Relaxed point defects in Pd4Pt3Ni2 (Cmmm)

Each is one defect in a periodic cell, named by the atoms that it adds and removes. Nearby atoms may have rearranged, and its site needn't be the most stable one. Unless it was free, the lattice is the bulk crystal's, which may come from another functional.

One interstitial H atom (HNi16Pd32Pt24, net moment 34.4 μB), relaxed in r2SCAN with the lattice free:
73
Lattice="7.758 0 -0.0019 3.8771 0 7.7694 -9.6928 -16.9946 -19.4236" pbc="T T T"
Pd -7.753 -14.983 -15.543
Pd -3.873 -14.984 -15.544
Pt -5.814 -14.972 -13.601
Pt -1.936 -14.973 -13.602
Ni -3.874 -13.265 -13.604
Ni 0.003 -13.268 -13.598
Pd -3.876 -14.984 -11.659
Pd 0.005 -14.984 -11.659
Ni -5.814 -13.261 -11.657
Ni -1.939 -13.268 -11.66
Pt -3.871 -11.558 -11.663
Pt -0.003 -11.562 -11.66
Pt -1.936 -14.973 -9.718
Pt 1.945 -14.973 -9.718
Ni -3.876 -13.261 -9.718
Ni 0.007 -13.268 -9.716
Pt -1.929 -11.553 -9.716
Pt 1.939 -11.548 -9.713
Pd -3.835 -9.553 -9.678
Pd -0.008 -9.516 -9.711
Ni -1.934 -13.268 -7.778
Ni 1.942 -13.265 -7.773
Pt -3.875 -11.564 -7.768
Pt 0.003 -11.552 -7.774
Pd -1.925 -9.517 -7.756
Pd 1.934 -9.517 -7.775
Pd -3.867 -7.485 -7.774
Pd -0.009 -7.485 -7.756
Pd 3.87 -9.517 -5.852
Pd 1.954 -7.485 -5.852
Pt -1.938 -11.553 -5.837
Pt 1.943 -11.544 -5.833
Pd 0.011 -9.517 -5.832
Pd -1.945 -7.485 -5.831
Pt 3.881 -5.459 -5.834
Pt 0.004 -5.448 -5.837
Pd 5.781 -9.552 -3.929
Pd 1.953 -9.516 -3.896
Pd 3.87 -7.486 -3.897
Pd 0.044 -7.45 -3.928
Pt -1.941 -5.445 -3.893
Pt 1.949 -5.44 -3.89
Ni 0.002 -3.742 -3.887
Ni 3.885 -3.735 -3.892
H -0.968 -8.498 -2.916
Ni 5.821 -3.741 -1.95
Pd 1.952 -7.486 -1.941
Pd 5.779 -7.449 -1.909
Pt 0.006 -5.455 -1.942
Pt 3.873 -5.449 -1.947
Ni 1.937 -3.734 -1.946
Pt 0 -2.028 -1.947
Pt 3.881 -2.029 -1.949
Pt 1.941 -5.449 -0.003
Pt 5.819 -5.439 0
Ni 0.002 -3.738 -0.003
Ni 3.878 -3.734 -0.009
Pd 1.94 -2.018 -0.004
Pd 5.819 -2.02 -0.006
Pd 0.001 -0.004 -0.004
Pd 3.881 -0.005 -0.006
Ni 1.939 -3.738 1.936
Ni 5.821 -3.734 1.941
Pt 3.88 -2.031 1.938
Pt 7.759 -2.028 1.936
Pd 1.941 -0.004 1.938
Pd 5.819 -0.004 1.937
Pd 1.941 -2.018 3.88
Pd 5.819 -2.018 3.88
Pd 3.879 -0.003 3.88
Pd 7.759 -0.004 3.879
Pd 5.818 -0.004 5.822
Pd 9.698 -0.003 5.821
